Relaxed structures from a DFT study of an O vacancy in amorphous InGaZnO4

They can include metastable forms and reference structures, such as a clean host or a free molecule. Learned potentials proposed many of the starting structures, and made any amorphous part.

A periodic cell (Ga24In24O95Zn24, charge +2), relaxed in HSE06:
167
Lattice="12.9318 0 0 0 12.9318 0 0 0 12.9318" pbc="T T T"
O 11.088 1.638 0.066
O 10.494 7.837 0.069
In 7.674 3.489 0.181
O 4.613 8.627 0.154
Zn 2.733 9.03 0.207
In 6.357 7.178 0.325
Zn 11.132 6.061 0.363
O 0.115 6.358 0.436
O 7.882 1.377 0.52
O 2.532 1.661 0.529
O 1.683 11.989 0.451
Ga 3.309 5.518 0.631
O 7.722 5.548 0.693
O 4.92 0.903 0.794
Ga 1.346 3.009 0.787
O 1.118 9.232 1.1
Ga 0.301 10.926 1.054
In 5.604 10.172 1.176
O 4.921 5.898 1.322
In 10.986 3.279 1.469
Zn 2.996 12.883 1.549
O 2.228 4.367 1.641
Ga 8.65 11.533 1.637
Ga 0.559 7.601 1.695
Zn 10.407 8.602 1.826
O 12.91 2.661 1.913
O 6.795 8.624 1.933
O 8.93 3.345 1.967
O 6.842 11.772 1.989
O 10.801 5.325 2.187
O 2.012 6.731 2.429
O 4.123 11.263 2.356
In 8.717 5.473 2.5
O 9.502 10.161 2.514
O 9.624 12.862 2.501
In 8.426 1.517 2.817
O 12.623 11.077 2.783
O 12.162 8.104 2.879
In 5.373 0.078 3.001
Zn 5.428 5.45 3.041
Ga 1.507 5.014 3.235
O 9.366 7.416 3.153
O 3.234 0.785 3.296
O 6.462 1.802 3.254
Zn 10.905 11.675 3.42
In 7.968 8.918 3.589
Ga 0.008 2.373 3.763
O 11.143 2.723 3.831
O 7.18 5.079 3.849
O 2.37 9.075 3.839
Zn 3.338 2.627 3.903
Ga 2.947 7.378 3.894
Zn 0.375 9.618 3.858
In 11.158 6.525 3.98
Ga 3.613 10.441 3.952
O 1.555 3.319 4.063
O 4.646 3.94 4.117
O 12.869 5.382 4.234
O 4.706 6.945 4.165
O 0.348 0.749 4.539
O 5.189 9.682 4.486
Ga 2.113 0.279 4.774
In 6.496 3.188 4.825
O 2.403 5.805 4.805
O 8.546 2.281 4.997
O 9.538 5.18 4.997
O 5.499 12.509 5.046
Ga 10.058 3.351 5.134
O 2.595 11.492 5.058
O 8.135 10.22 5.182
O 7.247 7.638 5.332
O 10.714 11.955 5.355
Zn 4.296 5.384 5.541
Ga 5.413 8.154 5.51
Ga 7.695 5.824 5.605
Zn 6.349 10.927 5.657
O 3.084 1.505 5.805
Ga 0.898 5.265 5.84
O 0.274 9.521 5.764
O 11.372 7.082 6.006
Zn 12.183 12.906 6.061
Ga 9.339 11.157 6.246
O 6.21 4.877 6.3
O 0.577 3.666 6.649
Zn 1.558 10.76 6.583
In 4.837 0.652 6.659
Zn 8.13 1.365 6.728
O 6.285 2.188 6.693
O 4.226 7.43 6.746
Ga 12.79 8.047 6.69
O 10.499 3.489 6.897
O 6.037 9.464 7.015
O 8.091 12.346 6.974
O 0.909 12.596 6.995
O 3.429 4.521 7.087
In 10.398 5.615 7.146
O 1.008 6.57 7.137
In 2.323 2.718 7.303
O 8.482 6.312 7.308
In 7.992 8.549 7.272
O 9.684 9.799 7.474
Zn 2.946 6.258 7.945
In 5.275 3.801 7.981
O 11.559 0.984 8.101
In 4.237 9.052 8.119
O 2.47 10.089 8.097
In 12.162 3.196 8.211
O 4.096 1.956 8.308
O 5.226 12.462 8.349
O 12.523 8.406 8.465
O 11.592 5.174 8.742
O 8.458 1.393 8.781
In 0.411 0.065 8.912
Zn 11.054 9.653 8.892
In 7.214 12.438 8.925
O 1.131 2.352 9.007
Zn 12.921 6.509 9.115
O 7.448 7.886 9.144
Zn 7.737 5.96 9.281
O 2.949 7.627 9.265
Ga 10.19 1.142 9.359
O 6.632 4.281 9.516
O 3.961 4.501 9.641
O 12.694 11.026 9.567
Ga 4.412 0.704 9.721
In 1.275 9.368 9.666
O 5.106 9.345 10.029
O 7.696 10.781 9.967
Zn 7.304 2.482 10.144
O 11.06 2.736 10.122
O 1.087 5.416 10.336
O 3.116 12.36 10.278
Ga 6.91 9.154 10.359
O 6.243 0.782 10.511
In 2.236 3.647 10.515
O 9.296 5.904 10.479
O 10.24 9.355 10.634
O 10.163 12.793 10.689
Ga 10.013 4.29 10.936
O 0.1 0.568 10.982
O 3.505 1.842 11.027
Ga 5.189 4.624 11.006
In 4.01 7.762 11.044
O 0.189 8.015 10.974
Zn 4.113 10.841 11.014
Zn 9.195 10.88 11.181
Zn 11.879 11.848 11.195
O 8.68 3.088 11.341
O 2.649 9.568 11.267
O 5.519 6.37 11.409
Zn 9.235 7.663 11.403
Ga 12.12 2.188 11.61
In 2.039 0.378 11.789
Ga 0.967 6.549 11.752
O 7.524 8.451 11.941
Zn 11.722 8.97 11.913
O 0.73 3.093 11.984
O 5.868 3.237 12.096
O 3.507 4.139 12.304
O 5.465 11.253 12.324
Zn 9.519 0.693 12.524
O 11.005 4.348 12.467
O 2.641 6.869 12.475
In 6.513 0.034 12.621
Ga 4.25 2.357 12.706
O 11.92 10.744 12.729
O 8.617 11.817 12.755

A periodic cell (Ga24In24O95Zn24, charge +2), relaxed in r2SCAN:
167
Lattice="12.9318 0 0 0 12.9318 0 0 0 12.9318" pbc="T T T"
O 11.172 1.582 0.04
O 10.522 7.917 0.075
O 4.378 8.759 0.242
Zn 2.651 9.68 0.219
Zn 11.057 6.116 0.313
In 6.36 7.203 0.344
O 0.091 6.18 0.374
O 1.789 11.606 0.485
O 2.406 1.343 0.649
O 7.833 5.653 0.587
O 5.22 1.154 0.821
Ga 1.544 2.952 0.81
Ga 3.287 5.41 0.766
O 0.961 9.092 0.897
Ga 0.17 10.785 1.041
In 5.561 10.261 1.07
In 11.072 3.34 1.243
O 4.955 5.84 1.303
Ga 0.541 7.479 1.594
Ga 8.639 11.57 1.641
O 8.974 3.245 1.734
Zn 10.431 8.639 1.841
O 6.771 8.701 1.838
O 6.814 11.871 1.812
Zn 2.691 12.742 1.814
O 0.031 2.784 1.922
O 2.391 4.195 1.955
O 10.821 5.301 2.144
O 4.108 11.351 2.301
In 8.73 5.407 2.436
O 1.948 6.617 2.414
O 9.492 10.194 2.522
O 9.655 12.889 2.476
O 12.186 8.046 2.842
O 12.603 11.017 2.778
In 5.388 0.247 2.876
In 8.796 1.668 3.136
Zn 5.369 5.389 3.068
O 9.356 7.408 3.082
O 6.729 1.792 3.278
O 3.181 0.81 3.374
Ga 1.428 4.946 3.361
Zn 10.924 11.688 3.434
In 7.936 8.906 3.526
Ga 12.877 2.312 3.73
O 2.393 9.083 3.688
O 11.029 2.602 3.841
O 7.187 5.049 3.78
Ga 2.911 7.358 3.826
Zn 0.397 9.53 3.813
Zn 3.233 2.677 3.891
Ga 3.658 10.454 3.875
In 11.119 6.533 3.99
O 4.673 6.954 4.063
O 4.585 3.941 4.209
O 1.428 3.278 4.276
O 5.269 9.705 4.325
O 12.784 5.345 4.363
O 0.287 0.689 4.522
In 6.476 3.193 4.807
Ga 2.051 0.256 4.935
O 2.343 5.844 4.872
O 5.499 12.547 4.92
O 9.548 5.196 4.962
O 2.626 11.453 5.005
O 8.633 2.382 5.171
Ga 10.167 3.44 5.22
O 7.239 7.63 5.22
O 8.15 10.175 5.177
O 10.71 12.02 5.344
Ga 5.418 8.188 5.388
Ga 7.721 5.833 5.547
Zn 6.348 10.98 5.577
Zn 4.237 5.538 5.698
O 0.303 9.455 5.718
O 3.089 1.511 5.853
Ga 0.879 5.285 5.953
O 11.232 7.166 6.037
Zn 12.188 0.001 6.169
O 6.252 4.876 6.238
Ga 9.325 11.205 6.194
Zn 1.628 10.666 6.51
In 4.856 0.628 6.592
O 4.327 7.377 6.627
O 6.313 2.168 6.694
Ga 12.716 8.048 6.699
Zn 8.152 1.379 6.784
O 7.971 12.344 6.84
O 0.621 3.717 6.855
O 5.992 9.524 6.909
O 1.063 12.562 6.881
O 10.659 3.624 6.952
In 7.967 8.634 7.146
O 3.453 4.571 7.248
O 8.49 6.406 7.248
In 10.409 5.697 7.277
O 0.769 6.531 7.279
In 2.383 2.741 7.35
O 9.644 9.92 7.491
In 5.378 3.795 7.924
O 11.736 0.861 7.995
O 2.502 9.967 8.025
In 4.259 8.857 8.082
O 4.166 2.015 8.325
In 12.226 3.104 8.328
O 5.14 12.405 8.288
O 12.404 8.424 8.468
Zn 2.842 5.811 8.709
O 8.604 1.226 8.761
In 7.165 12.367 8.817
Zn 11.012 9.726 8.853
In 0.821 12.88 8.919
O 7.326 8.036 9.02
O 1.245 2.215 9.076
O 11.391 5.067 9.086
Zn 7.759 6.163 9.219
Zn 12.781 6.514 9.19
Ga 10.368 0.942 9.265
O 6.557 4.664 9.351
O 2.954 7.581 9.35
O 12.804 10.986 9.455
In 1.259 9.258 9.563
Ga 4.42 0.725 9.658
O 3.899 4.487 9.847
O 5.032 9.382 10.009
O 2.908 12.428 10.014
O 11.187 2.474 10.094
O 7.635 10.854 10.059
O 1.186 5.303 10.162
Zn 7.649 2.147 10.336
O 9.351 6.325 10.339
Ga 6.844 9.203 10.331
O 6.231 0.756 10.354
In 2.267 3.446 10.649
Ga 10.162 4.677 10.613
O 10.299 9.423 10.625
O 10.287 12.636 10.624
Zn 4.033 10.912 10.733
O 8.635 3.676 10.825
Ga 5.42 4.841 10.83
O 0.18 7.811 10.895
O 0.248 0.412 11.025
O 3.629 1.696 11.142
Zn 11.997 11.719 11.083
In 3.887 7.889 11.231
O 2.543 9.689 11.195
Zn 9.223 10.903 11.164
O 5.511 6.558 11.42
Zn 9.199 7.862 11.459
Ga 12.243 1.989 11.558
Ga 1.002 6.356 11.705
In 2.167 0.18 11.883
Zn 11.798 8.905 11.851
O 5.893 3.507 12.037
O 7.458 8.599 11.955
O 0.701 3.071 12.055
O 5.177 11.444 12.243
O 10.852 4.469 12.316
Zn 9.675 0.583 12.425
O 7.996 1.542 12.351
O 2.657 6.604 12.435
In 6.558 0.026 12.499
O 3.21 3.822 12.626
Ga 4.469 2.43 12.687
O 11.846 10.713 12.677
In 7.89 3.653 12.796
O 8.635 11.841 12.754

A periodic cell (Ga24In24O95Zn24, charge +2), relaxed in HSE06:
167
Lattice="12.9318 0 0 0 12.9318 0 0 0 12.9318" pbc="T T T"
O 11.164 1.603 0.022
O 10.529 7.91 0.073
O 4.388 8.77 0.238
Zn 2.65 9.682 0.209
Zn 11.081 6.11 0.321
O 0.099 6.232 0.355
In 6.341 7.202 0.351
O 1.794 11.625 0.478
O 2.396 1.352 0.649
O 7.817 5.649 0.592
Ga 3.288 5.406 0.75
O 5.213 1.15 0.826
Ga 1.531 2.954 0.817
O 0.975 9.112 0.928
Ga 0.177 10.8 1.027
In 5.559 10.265 1.079
In 11.063 3.339 1.235
O 4.941 5.849 1.315
Ga 0.544 7.497 1.603
Ga 8.631 11.577 1.646
O 8.972 3.244 1.724
Zn 10.434 8.633 1.839
O 6.755 8.7 1.844
O 6.807 11.873 1.816
Zn 2.698 12.761 1.819
O 0.01 2.762 1.911
O 2.337 4.237 1.926
O 10.809 5.292 2.144
O 4.107 11.351 2.309
In 8.725 5.407 2.423
O 1.917 6.634 2.454
O 9.483 10.188 2.494
O 9.631 12.893 2.494
O 12.171 8.041 2.84
O 12.587 11.023 2.757
In 5.387 0.242 2.89
In 8.785 1.677 3.126
Zn 5.359 5.387 3.076
O 9.349 7.398 3.08
O 6.727 1.785 3.285
O 3.185 0.806 3.398
Ga 1.418 4.957 3.37
Zn 10.914 11.691 3.438
In 7.944 8.902 3.506
Ga 12.87 2.302 3.717
O 2.377 9.081 3.711
O 11.027 2.601 3.832
O 7.193 5.047 3.767
Ga 2.895 7.36 3.848
Zn 0.38 9.542 3.808
Zn 3.221 2.667 3.939
Ga 3.631 10.458 3.876
In 11.112 6.529 3.985
O 4.654 6.948 4.074
O 4.59 3.929 4.213
O 1.411 3.281 4.254
O 5.226 9.699 4.335
O 12.776 5.357 4.373
O 0.284 0.697 4.536
In 6.481 3.195 4.795
O 2.334 5.839 4.89
O 5.494 12.562 4.93
Ga 2.038 0.257 4.972
O 9.545 5.191 4.955
O 2.612 11.457 5.007
O 8.11 10.227 5.086
O 8.641 2.375 5.159
Ga 10.166 3.438 5.203
O 7.238 7.63 5.217
Ga 5.408 8.184 5.38
O 10.712 11.972 5.36
Ga 7.729 5.828 5.532
Zn 6.319 10.967 5.55
Zn 4.235 5.538 5.708
O 0.277 9.466 5.714
O 3.083 1.516 5.883
Ga 0.864 5.303 5.961
O 11.212 7.162 6.026
O 6.275 4.861 6.223
Ga 9.291 11.171 6.16
Zn 12.18 12.921 6.181
Zn 1.616 10.663 6.513
In 4.862 0.643 6.594
O 4.347 7.372 6.634
O 6.322 2.168 6.674
Ga 12.679 8.069 6.694
Zn 8.154 1.359 6.773
O 10.7 3.636 6.918
O 0.665 3.748 6.891
O 5.983 9.511 6.902
O 7.996 12.33 6.864
O 1.072 12.571 6.884
In 7.901 8.581 7.145
O 8.492 6.38 7.244
O 3.503 4.57 7.274
In 10.41 5.687 7.256
O 0.729 6.56 7.266
In 2.418 2.765 7.379
O 9.568 9.83 7.413
In 5.419 3.787 7.905
O 11.744 0.881 7.99
O 2.499 9.923 8.004
In 4.254 8.84 8.084
O 4.201 2.029 8.332
In 12.237 3.103 8.312
O 5.162 12.434 8.278
O 12.366 8.45 8.461
O 8.618 1.216 8.766
Zn 2.887 5.798 8.755
Zn 10.814 9.506 8.827
In 7.168 12.361 8.82
In 0.871 12.905 8.921
O 7.318 8.012 9.027
O 1.269 2.22 9.074
O 11.382 5.072 9.067
Zn 7.768 6.144 9.229
Zn 12.799 6.511 9.171
Ga 10.387 0.946 9.262
O 6.541 4.657 9.355
O 2.984 7.575 9.36
O 0.026 11.048 9.494
In 1.263 9.294 9.567
Ga 4.442 0.739 9.668
O 3.886 4.473 9.884
O 5.045 9.381 9.995
O 7.661 10.83 10.019
O 2.955 12.441 10.04
O 11.209 2.481 10.078
O 1.192 5.313 10.172
Zn 7.677 2.126 10.345
Ga 6.85 9.195 10.327
O 6.243 0.738 10.365
O 9.356 6.319 10.351
Ga 10.172 4.678 10.613
O 10.269 9.412 10.637
O 10.311 12.639 10.619
In 2.263 3.449 10.674
O 8.648 3.674 10.833
Ga 5.413 4.832 10.838
Zn 4.06 10.907 10.751
O 0.195 7.834 10.867
O 0.272 0.452 11.031
O 3.634 1.706 11.15
Zn 12.039 11.733 11.052
In 3.902 7.896 11.232
O 2.569 9.675 11.191
Zn 9.222 10.93 11.158
O 5.498 6.545 11.438
Zn 9.18 7.839 11.499
Ga 12.25 2.006 11.555
Ga 1.017 6.391 11.693
Zn 11.792 8.906 11.839
In 2.172 0.195 11.885
O 5.899 3.512 12.05
O 7.439 8.581 11.953
O 0.702 3.09 12.062
O 10.866 4.471 12.314
O 5.225 11.431 12.252
Zn 9.676 0.589 12.416
O 7.99 1.547 12.358
O 2.665 6.615 12.436
In 6.558 0.036 12.518
O 3.224 3.817 12.639
O 11.88 10.714 12.643
Ga 4.476 2.431 12.689
In 7.889 3.659 12.788
O 8.636 11.854 12.762

A periodic cell (Ga24In24O95Zn24, charge +2), relaxed in r2SCAN:
167
Lattice="12.9318 0 0 0 12.9318 0 0 0 12.9318" pbc="T T T"
In 7.816 3.544 0.023
O 10.458 7.885 0.083
O 4.579 8.676 0.082
Zn 2.705 8.984 0.24
Zn 11.072 6.105 0.335
In 6.376 7.187 0.297
O 8.015 1.419 0.371
O 1.648 11.94 0.435
O 0.106 6.277 0.495
O 2.579 1.643 0.615
Ga 3.338 5.49 0.638
O 7.763 5.587 0.65
O 5.074 0.995 0.795
Ga 1.369 2.997 0.863
O 1.007 9.161 0.978
Ga 0.232 10.886 0.992
In 5.602 10.218 1.109
In 11.047 3.322 1.336
O 4.925 5.947 1.329
Ga 8.681 11.527 1.619
O 2.188 4.442 1.669
Ga 0.523 7.559 1.74
Zn 2.708 12.845 1.716
O 6.788 8.642 1.844
O 8.986 3.362 1.885
Zn 10.365 8.591 1.862
O 6.858 11.831 1.88
O 12.911 2.631 1.964
O 10.812 5.332 2.156
O 4.104 11.354 2.239
In 8.695 5.437 2.508
O 9.456 10.147 2.535
O 9.658 12.853 2.507
O 1.931 6.82 2.659
O 12.604 11.054 2.746
In 8.479 1.554 2.77
In 5.339 0.176 2.866
O 12.096 8.086 2.889
Zn 5.326 5.532 3.089
O 6.497 1.86 3.167
O 9.318 7.4 3.159
Ga 1.472 5.087 3.302
O 3.132 0.706 3.373
Zn 10.982 11.79 3.489
In 7.903 8.919 3.556
O 2.394 9.233 3.661
Ga 12.922 2.375 3.842
O 7.087 5.082 3.828
Zn 0.327 9.57 3.782
Zn 3.278 2.561 3.911
O 11.117 2.676 3.878
Ga 3.709 10.537 3.853
In 11.096 6.48 4.02
O 1.538 3.366 4.091
O 4.568 3.92 4.064
Ga 2.807 7.529 4.248
O 5.388 9.807 4.2
O 12.804 5.343 4.332
O 4.594 6.927 4.31
O 0.329 0.714 4.6
In 6.447 3.178 4.781
O 9.444 5.158 4.934
O 5.559 12.569 4.942
Ga 2.073 0.219 5.039
O 8.523 2.282 4.982
O 2.306 5.83 4.973
Ga 10.034 3.366 5.144
O 2.757 11.448 5.184
O 7.132 7.648 5.275
O 8.195 10.127 5.256
Ga 5.314 8.352 5.351
O 10.862 11.915 5.43
Zn 4.119 5.21 5.538
Ga 7.571 5.835 5.569
O 0.461 9.043 5.638
Zn 6.468 11.031 5.561
O 3.199 1.569 5.754
Ga 0.87 5.016 5.914
O 11.188 7.032 6.093
O 3.526 8.451 6.118
Zn 2.068 9.921 6.188
Ga 9.418 11.16 6.247
Zn 12.194 0.208 6.26
O 6.037 4.921 6.285
O 0.423 3.36 6.536
In 4.88 0.628 6.619
Zn 8.151 1.364 6.692
O 6.285 2.206 6.689
Ga 12.746 7.761 6.718
O 10.433 3.541 6.926
O 5.938 9.464 6.894
O 8.042 12.311 6.867
O 1.227 0.239 7.048
O 3.234 4.428 7.143
In 7.955 8.578 7.158
In 10.264 5.579 7.265
O 0.762 6.215 7.338
O 8.355 6.31 7.271
In 2.168 2.432 7.358
O 9.679 9.806 7.5
O 11.416 0.986 7.858
In 5.167 3.772 7.941
In 4.192 9.161 8.065
O 2.321 10.24 8.132
In 12.116 3.046 8.22
O 4.073 1.904 8.335
O 5.195 12.395 8.328
Zn 2.608 5.82 8.484
O 12.464 8.265 8.463
O 8.464 1.338 8.719
In 1.375 12.098 8.766
Zn 11.032 9.568 8.858
In 7.226 12.432 8.871
O 7.249 7.93 9.009
O 1.116 2.672 9.123
O 11.295 5.016 9.06
O 3.001 7.627 9.104
Ga 10.231 1.023 9.257
Zn 7.62 6.03 9.272
Zn 12.645 6.39 9.293
O 6.564 4.297 9.447
O 12.808 10.828 9.524
Ga 4.465 0.695 9.721
O 3.903 4.581 9.664
In 1.22 9.079 9.651
O 7.707 10.787 9.936
Zn 7.365 2.503 10.034
O 5.042 9.41 9.982
O 11.098 2.55 10.077
O 3.012 12.338 10.169
O 1.211 5.495 10.272
Ga 6.872 9.189 10.291
O 6.279 0.798 10.447
O 9.18 6.047 10.433
In 2.241 3.604 10.596
O 10.242 9.323 10.599
O 10.203 12.69 10.606
Ga 10.129 4.442 10.691
O 0.208 0.495 10.892
Ga 5.25 4.634 10.952
O 0.055 7.848 10.986
In 4.006 7.767 11.007
Zn 4.032 10.814 11.044
Zn 11.992 11.85 11.023
O 3.574 1.754 11.084
O 8.732 3.271 11.112
Zn 9.242 10.878 11.129
O 2.58 9.496 11.228
O 5.529 6.392 11.366
Zn 9.195 7.708 11.418
Ga 12.219 2.048 11.492
In 2.035 0.415 11.838
Ga 0.954 6.475 11.821
O 7.472 8.51 11.885
Zn 11.694 8.983 11.922
O 0.738 3.067 12.049
O 5.925 3.27 12.04
O 3.526 4.096 12.336
O 10.978 4.455 12.338
O 5.401 11.338 12.253
Zn 9.636 0.623 12.473
O 2.647 6.844 12.477
In 6.595 0.053 12.582
O 11.893 10.783 12.622
Ga 4.335 2.365 12.739
O 8.665 11.796 12.723
O 11.157 1.639 12.926

A periodic cell (Ga24In24O95Zn24, charge +2), relaxed in HSE06:
167
Lattice="12.9318 0 0 0 12.9318 0 0 0 12.9318" pbc="T T T"
O 11.118 1.678 0.019
In 7.804 3.55 0.025
O 10.472 7.879 0.076
O 4.583 8.684 0.083
Zn 2.701 8.998 0.219
Zn 11.099 6.099 0.343
In 6.358 7.188 0.304
O 7.991 1.428 0.38
O 1.668 11.94 0.435
O 0.12 6.307 0.477
O 2.552 1.653 0.594
Ga 3.334 5.492 0.635
O 7.742 5.585 0.66
O 5.047 0.997 0.81
Ga 1.363 3.02 0.855
O 1.021 9.171 1.002
Ga 0.243 10.894 0.985
In 5.598 10.223 1.108
O 4.913 5.951 1.334
In 11.033 3.331 1.36
Ga 8.669 11.532 1.623
O 2.182 4.455 1.673
Ga 0.533 7.565 1.742
Zn 2.734 12.872 1.702
O 6.77 8.647 1.846
O 12.904 2.639 1.949
O 8.97 3.365 1.884
Zn 10.367 8.586 1.856
O 6.846 11.837 1.877
O 10.798 5.332 2.16
O 4.107 11.347 2.243
In 8.688 5.439 2.5
O 9.426 10.13 2.502
O 9.629 12.853 2.528
O 1.916 6.814 2.676
O 12.59 11.058 2.732
In 8.462 1.559 2.753
In 5.332 0.163 2.889
O 12.094 8.075 2.884
Zn 5.325 5.503 3.085
O 6.499 1.829 3.196
O 9.314 7.391 3.155
Ga 1.465 5.077 3.311
O 3.141 0.699 3.385
In 7.911 8.912 3.536
Zn 10.996 11.833 3.5
O 2.378 9.213 3.693
Ga 12.919 2.357 3.817
O 7.096 5.067 3.821
Zn 0.307 9.572 3.781
Ga 3.682 10.53 3.843
Zn 3.265 2.554 3.93
O 11.12 2.685 3.857
In 11.091 6.48 4.014
O 1.523 3.352 4.074
O 4.58 3.896 4.075
Ga 2.809 7.506 4.248
O 5.348 9.793 4.204
O 12.798 5.354 4.333
O 4.59 6.901 4.305
O 0.32 0.714 4.606
In 6.459 3.172 4.782
O 9.445 5.157 4.926
O 8.53 2.285 4.98
O 2.302 5.809 4.974
O 5.54 12.564 4.959
Ga 2.061 0.214 5.061
Ga 10.038 3.366 5.127
O 8.161 10.148 5.207
O 2.733 11.438 5.168
O 7.131 7.637 5.26
Ga 5.304 8.331 5.33
O 10.849 11.901 5.445
Zn 4.126 5.196 5.534
Zn 6.428 11.003 5.537
Ga 7.579 5.824 5.556
O 0.425 9.078 5.649
O 3.19 1.561 5.777
Ga 0.848 5.051 5.92
O 11.188 7.023 6.084
O 3.527 8.402 6.116
Zn 2.086 9.879 6.159
Ga 9.385 11.142 6.223
Zn 12.188 0.192 6.286
O 6.059 4.906 6.279
In 4.889 0.647 6.62
O 0.457 3.402 6.569
Zn 8.157 1.353 6.689
O 6.294 2.207 6.681
Ga 12.722 7.788 6.717
O 10.474 3.553 6.895
O 5.922 9.42 6.883
O 8.062 12.308 6.891
O 1.232 0.214 7.035
In 7.914 8.541 7.137
O 3.276 4.441 7.16
In 10.269 5.568 7.245
O 0.756 6.258 7.33
O 8.365 6.298 7.258
In 2.192 2.472 7.366
O 9.622 9.747 7.443
O 11.414 1.02 7.866
In 5.187 3.775 7.941
In 4.2 9.094 8.062
O 2.365 10.189 8.109
In 12.129 3.052 8.226
O 4.091 1.921 8.334
O 5.218 12.434 8.324
Zn 2.633 5.807 8.518
O 12.439 8.291 8.462
O 8.473 1.331 8.735
In 1.495 12.053 8.705
Zn 10.892 9.415 8.832
In 7.231 12.437 8.877
O 11.295 5.025 9.037
O 7.258 7.923 9.001
O 1.133 2.687 9.117
O 3.025 7.613 9.123
Ga 10.245 1.039 9.273
Zn 7.638 6.024 9.272
Zn 12.667 6.383 9.261
O 6.557 4.294 9.45
O 0.028 10.887 9.569
Ga 4.482 0.719 9.724
O 3.9 4.553 9.682
In 1.222 9.102 9.661
O 7.711 10.789 9.929
Zn 7.376 2.501 10.038
O 5.06 9.397 9.966
O 11.1 2.576 10.089
O 3.044 12.348 10.16
O 1.224 5.505 10.263
Ga 6.886 9.183 10.281
O 9.194 6.044 10.433
O 6.282 0.799 10.462
In 2.231 3.602 10.611
O 10.224 9.327 10.606
O 10.228 12.699 10.609
Ga 10.131 4.441 10.7
O 0.193 0.568 10.993
Ga 5.244 4.63 10.957
In 4.019 7.776 11.016
O 0.073 7.862 10.971
Zn 4.066 10.809 11.025
Zn 12.047 11.88 11.006
O 3.565 1.75 11.089
O 8.722 3.287 11.127
Zn 9.246 10.913 11.122
O 2.609 9.491 11.215
O 5.509 6.383 11.382
Zn 9.187 7.695 11.448
Ga 12.2 2.105 11.54
In 2.036 0.402 11.83
Ga 0.968 6.492 11.804
O 7.456 8.486 11.875
Zn 11.694 8.99 11.91
O 0.714 3.15 12.06
O 5.91 3.28 12.061
O 3.511 4.089 12.348
O 10.972 4.454 12.345
O 5.41 11.346 12.265
Zn 9.627 0.631 12.482
O 2.653 6.847 12.473
In 6.574 0.066 12.608
O 11.927 10.785 12.599
Ga 4.318 2.365 12.74
O 8.665 11.814 12.732
